Relaxed surfaces of Ga3NO3 (P63/m)

Miller indices refer to the conventional cell with roughly a = 8.2 Å, c = 3.1 Å. A slab's termination, or an adsorbate's site, needn't be the most stable one. Unless it was free, the lattice is the bulk crystal's, which may come from another functional.

A (0001) slab (24 Ga, 8 N and 24 O atoms), relaxed in r2SCAN:
56
Lattice="8.2242 0 0 -4.1121 7.1223 0 0 0 24.8204" pbc="T T F"
N 4.112 2.374 6.531
O -1.013 2.189 7.006
O 2.723 5.15 7.006
O -1.71 6.906 7.006
Ga 2.621 1.506 7.189
Ga 5.61 1.516 7.189
Ga 4.106 4.1 7.189
Ga -0.205 2.936 8.438
Ga 1.672 5.476 8.438
Ga -1.467 5.832 8.438
O 5.582 0.244 8.538
O 1.532 2.166 8.538
N 0 4.748 8.526
O 5.222 4.712 8.538
N 4.112 2.374 9.85
Ga 5.583 1.284 10.121
Ga 2.433 1.646 10.121
O -1.034 2.259 10.069
Ga 4.321 4.192 10.121
O 2.673 5.097 10.069
O -1.639 6.888 10.069
O 5.708 0.222 11.649
O 1.45 2.068 11.649
Ga -0.225 2.938 11.602
O 5.178 4.832 11.649
Ga 1.68 5.459 11.602
Ga -1.456 5.848 11.602
N 0 4.748 11.761
N 4.112 2.374 13.06
Ga 5.568 1.275 13.218
Ga 2.432 1.663 13.218
O -1.066 2.29 13.172
Ga 4.337 4.184 13.218
O 2.662 5.055 13.172
O -1.596 6.9 13.172
Ga -0.209 2.93 14.699
Ga 1.679 5.477 14.699
Ga -1.47 5.838 14.699
O 5.751 0.234 14.752
O 1.439 2.025 14.752
O 5.146 4.863 14.752
N 0 4.748 14.97
O -1.11 2.41 16.283
N 4.112 2.374 16.294
O 2.58 4.956 16.283
O -1.47 6.879 16.283
Ga 5.579 1.29 16.382
Ga 2.44 1.646 16.382
Ga 4.317 4.186 16.382
Ga 0.006 3.022 17.632
Ga -1.498 5.606 17.632
Ga 1.492 5.616 17.632
O 5.822 0.217 17.814
O 1.389 1.972 17.814
O 5.126 4.933 17.814
N 0 4.748 18.289

A (21-31) slab (30 Ga, 10 N and 30 O atoms), relaxed in r2SCAN:
70
Lattice="8.7921 0 0 1.6481 10.1772 0 0 0 24.8844" pbc="T T F"
O 4.718 9.233 7.686
O 4.043 6.433 7.822
Ga 5.466 7.647 7.834
N 3.647 2.865 7.94
O 1.202 7.051 8.026
Ga 3.933 4.658 8.315
N 6.964 6.802 8.34
Ga 1.981 2.471 8.497
O 9.319 3.415 8.835
Ga 8.52 7.614 8.762
O 5.701 4.213 8.93
Ga 2.656 6.914 9.04
O 5.972 1.021 9.222
Ga 5.02 2.482 9.243
Ga 4.416 9.611 9.449
O 1.969 1.086 9.732
Ga 6.672 5.54 9.699
N 2.755 5.2 9.932
O 2.992 8.474 9.957
Ga 0.991 4.461 10.241
O 8.806 8.779 10.163
N 5.806 9.027 10.501
Ga 7.386 9.97 10.502
O 8.304 5.552 10.677
O 4.519 3.035 11.12
O 5.437 5.959 11.099
Ga 1.609 8.762 11.159
Ga 3.967 4.8 11.351
Ga 1.561 1.461 11.524
Ga 5.618 7.704 11.741
O 1.001 3.252 11.758
O 0.107 0.31 11.851
O 5.987 0.697 12.16
N 1.497 7.24 12.175
Ga 8.623 6.486 12.345
Ga 4.564 1.822 12.54
N 2.899 1.068 12.709
O 7.201 7.611 12.724
O 4.288 7.998 13.033
Ga 7.57 0.605 13.143
O 3.395 5.056 13.126
Ga 2.835 6.847 13.36
Ga 9.221 3.508 13.534
Ga 4.434 9.724 13.726
O 7.751 2.35 13.786
O 8.668 5.273 13.764
O 4.883 2.757 14.207
Ga 7.449 8.515 14.383
N 9.029 9.459 14.384
Ga 3.404 3.847 14.644
O 6.03 9.707 14.722
O 3.052 10.012 14.927
N 1.64 3.109 14.953
Ga 6.516 2.769 15.185
O 2.427 7.223 15.152
Ga 1.628 8.875 15.436
Ga 8.167 5.826 15.641
O 7.216 7.287 15.662
Ga 1.74 1.394 15.845
O 7.486 4.096 15.954
O 3.869 4.894 16.049
Ga 4.668 0.695 16.123
Ga 2.415 5.838 16.387
N 6.224 1.507 16.545
Ga 9.255 3.65 16.569
O 3.194 1.257 16.859
N 9.54 5.444 16.944
Ga 7.722 0.662 17.05
O 0.353 1.876 17.062
O 10.118 9.253 17.198

A (11-21) slab (30 Ga, 10 N and 30 O atoms), relaxed in r2SCAN with the first 26 atoms held:
70
Lattice="8.7921 0 0 -2.7473 8.3518 0 0 0 26.8422" pbc="T T F"
O -0.366 8.116 11.182
O 3.808 4.916 11.292
Ga 2.244 5.968 11.341
N 6.869 5.442 11.561
Ga -0.571 4.222 11.709
Ga 7.901 0.912 11.93
Ga 5.288 5.163 12.433
Ga 4.968 1.853 12.653
N 6.32 0.633 12.801
Ga 2.153 0.107 13.022
O 0.589 1.159 13.071
O 2.016 6.31 13.181
O 5.364 3.542 13.392
O 0.132 4.052 13.45
O 3.48 1.283 13.662
O 4.907 6.435 13.771
Ga 3.343 7.486 13.821
N -0.824 6.96 14.041
Ga 0.528 5.74 14.189
Ga 0.208 2.43 14.409
Ga 6.387 6.682 14.913
Ga 6.067 3.372 15.133
N 7.419 2.152 15.281
Ga 3.252 1.626 15.501
O 1.688 2.677 15.551
O 3.115 7.829 15.66
N 1.005 5.785 7.522
Ga 0.004 7.216 7.938
O 4.411 6.654 8.118
O -0.213 2.979 8.332
Ga 2.65 6.067 8.32
Ga 5.82 5.524 8.43
O 3.038 0.52 8.451
O -1.62 6.704 8.717
O 2.74 4.218 8.804
Ga 0.851 4.287 8.764
O 6.224 1.128 8.863
N 5.63 3.861 8.947
Ga 7.047 2.684 9.204
Ga 4.118 7.976 9.491
Ga 4.075 3.611 9.916
Ga 3.935 0.38 10.021
N 2.424 7.233 9.996
Ga -1.667 6.97 10.618
O 0.836 4.867 10.671
O 5.537 7.974 10.662
O 4.175 2.014 10.919
O 7.697 2.56 11.06
O 6.59 5.034 15.782
O 1.321 5.579 15.923
Ga 7.163 0.623 16.224
O 4.659 2.726 16.171
O 6.003 7.971 16.18
N 3.072 0.36 16.846
Ga 1.56 7.214 16.821
Ga 1.421 3.982 16.926
Ga -1.369 7.969 17.351
Ga -1.552 4.909 17.638
N -0.134 3.733 17.895
O 2.756 3.376 18.038
O -0.729 6.465 17.979
O 7.116 0.89 18.125
Ga 4.645 3.306 18.078
Ga -0.324 2.069 18.412
O 2.457 7.074 18.392
Ga 2.846 1.526 18.522
O 5.709 4.614 18.51
O 1.085 0.939 18.724
Ga 5.492 0.378 18.905
N 4.491 1.808 19.32

A (10-10) slab (12 Ga, 4 N and 12 O atoms), relaxed in r2SCAN with the first 12 atoms held:
28
Lattice="3.1087 0 0 0 8.2242 0 0 0 27.78" pbc="T T F"
N 2.332 0 11.516
O 2.332 5.188 11.621
O 0.777 2.685 11.823
Ga 2.332 1.691 12.209
Ga 2.332 6.779 12.634
O 0.777 6.615 13.688
O 2.332 1.609 14.092
Ga 0.777 1.445 15.146
Ga 0.777 6.534 15.571
O 2.332 5.539 15.957
O 0.777 3.036 16.159
N 0.777 0 16.264
O 2.332 5.65 6.989
Ga 0.777 5.455 7.834
O 2.332 1.268 8.8
Ga 0.777 2.288 8.856
N 0.777 4.035 9.134
O 0.777 6.951 9.163
Ga 2.332 7.76 9.732
Ga 0.777 4.389 10.93
Ga 2.332 3.835 16.85
Ga 0.777 0.464 18.048
O 2.332 1.273 18.617
N 2.332 4.189 18.646
Ga 2.332 5.936 18.924
O 0.777 6.956 18.98
Ga 2.332 2.769 19.946
O 0.777 2.574 20.791

A (10-11) slab (24 Ga, 8 N and 24 O atoms), relaxed in r2SCAN with the first 22 atoms held:
56
Lattice="8.2242 0 0 4.1121 7.7712 0 0 0 25.1075" pbc="T T F"
Ga 2.667 1.647 10.92
O 7.148 5.499 10.934
N 4.112 5.596 10.892
Ga 5.803 1.257 11.09
Ga 10.646 4.961 11.169
O 1.076 0.718 11.325
Ga 5.557 4.571 11.339
N 4.112 0.622 11.367
O 2.503 3.234 11.922
Ga 7.979 6.734 12.091
O 9.651 5.936 12.439
O 6.797 1.526 12.668
Ga 8.47 0.727 13.017
O 5.721 4.227 13.185
N 4.112 6.839 13.741
Ga 2.667 2.89 13.769
O 7.148 6.743 13.783
Ga 5.803 2.501 13.939
Ga 10.646 6.204 14.018
N 4.112 1.866 14.216
O 1.076 1.962 14.174
Ga 5.557 5.815 14.188
O 11.297 7.034 7.07
N 4.231 4.233 7.734
Ga 4.395 6.05 7.682
O 4.98 1.449 7.944
O 7.234 3.804 8.244
Ga 10.013 7.617 8.175
N 8.379 6.701 8.264
Ga 3.212 0.368 8.435
Ga 5.606 3.103 8.433
Ga 2.702 3.71 8.52
O 5.513 7.184 8.646
O 2.464 1.96 9.064
Ga 7.928 5.166 9.163
O 9.732 4.57 9.589
O 6.803 0.247 9.861
Ga 4.385 7.282 10.187
O 5.532 2.972 10.39
O 2.692 4.489 14.717
Ga 3.839 0.179 14.92
O 9.645 7.214 15.246
O 6.716 2.891 15.519
Ga 8.52 2.295 15.944
O 5.76 5.501 16.043
O 2.711 0.278 16.461
Ga 5.522 3.752 16.587
Ga 2.618 4.358 16.675
Ga 5.012 7.093 16.673
N 8.069 0.76 16.844
O 9.215 3.657 16.864
Ga 10.548 7.616 16.933
O 3.244 6.012 17.163
Ga 3.83 1.412 17.425
N 3.993 3.228 17.373
O 5.151 0.427 18.037
